Relaxed structures from a DFT study of Al on Ti's site in Ti (P63/mmc)

They can include metastable forms and reference structures, such as a clean host or a free molecule. Learned potentials proposed many of the starting structures, and made any amorphous part.

A periodic cell (AlTi95), relaxed in PBEsol:
96
Lattice="11.6032 0 0 -5.8016 10.0487 0 0 0 13.7671" pbc="T T T"
Al 0.003 1.676 1.142
Ti 2.877 1.7 1.143
Ti 5.805 1.68 1.142
Ti 8.734 1.701 1.142
Ti -1.456 4.152 1.142
Ti 1.462 4.151 1.142
Ti 4.36 4.192 1.142
Ti 7.25 4.191 1.142
Ti -2.901 6.7 1.143
Ti 0.004 6.691 1.143
Ti 2.907 6.699 1.143
Ti 5.805 6.693 1.142
Ti -4.383 9.224 1.142
Ti -1.453 9.216 1.142
Ti 1.461 9.217 1.143
Ti 4.391 9.224 1.143
Ti 1.432 0.85 3.429
Ti 4.345 0.838 3.431
Ti 7.266 0.84 3.431
Ti 10.175 0.851 3.429
Ti 0.004 3.33 3.429
Ti 5.804 3.358 3.441
Ti -1.443 5.854 3.431
Ti 1.449 5.853 3.431
Ti 4.36 5.86 3.441
Ti 7.249 5.858 3.441
Ti -2.903 8.386 3.431
Ti 0.004 8.374 3.43
Ti 2.91 8.385 3.43
Ti 2.931 3.366 3.455
Ti 8.678 3.365 3.454
Ti 5.806 8.343 3.454
Ti 0.004 1.678 5.707
Ti 2.901 1.672 5.725
Ti 5.805 1.675 5.723
Ti 8.71 1.672 5.726
Ti -1.443 4.188 5.725
Ti 1.45 4.187 5.727
Ti 4.356 4.19 5.74
Ti 7.254 4.189 5.739
Ti -2.896 6.702 5.722
Ti 0.003 6.696 5.727
Ti 2.902 6.703 5.723
Ti 5.806 6.698 5.74
Ti -4.347 9.218 5.726
Ti -1.448 9.214 5.728
Ti 1.457 9.215 5.727
Ti 4.355 9.217 5.725
Ti 1.456 0.839 8.025
Ti 4.358 0.839 8.025
Ti 7.252 0.84 8.025
Ti 10.155 0.836 8.025
Ti 2.896 3.344 8.026
Ti 5.805 3.345 8.025
Ti 8.715 3.345 8.026
Ti 0.003 3.355 8.025
Ti -1.45 5.865 8.025
Ti 1.457 5.864 8.026
Ti 4.348 5.867 8.025
Ti 7.262 5.866 8.026
Ti -2.897 8.373 8.026
Ti 0.005 8.374 8.025
Ti 2.905 8.374 8.026
Ti 5.806 8.385 8.026
Ti 0.004 1.677 10.343
Ti 2.901 1.671 10.327
Ti 5.805 1.675 10.33
Ti 8.71 1.672 10.326
Ti -1.443 4.187 10.326
Ti 1.449 4.186 10.327
Ti 4.356 4.19 10.312
Ti 7.253 4.188 10.312
Ti -2.896 6.702 10.329
Ti 0.003 6.696 10.325
Ti 2.902 6.702 10.329
Ti 5.805 6.698 10.312
Ti -4.347 9.218 10.327
Ti -1.448 9.213 10.325
Ti 1.456 9.214 10.324
Ti 4.354 9.217 10.326
Ti 4.344 0.838 12.621
Ti 7.266 0.839 12.62
Ti 10.176 0.85 12.622
Ti 1.434 0.851 12.623
Ti 0.002 3.329 12.622
Ti 2.932 3.365 12.598
Ti 5.804 3.359 12.61
Ti 8.678 3.366 12.597
Ti -1.443 5.854 12.621
Ti 1.449 5.852 12.621
Ti 4.36 5.86 12.61
Ti 7.25 5.859 12.61
Ti 5.806 8.343 12.598
Ti -2.903 8.384 12.621
Ti 0.005 8.374 12.621
Ti 2.91 8.385 12.621
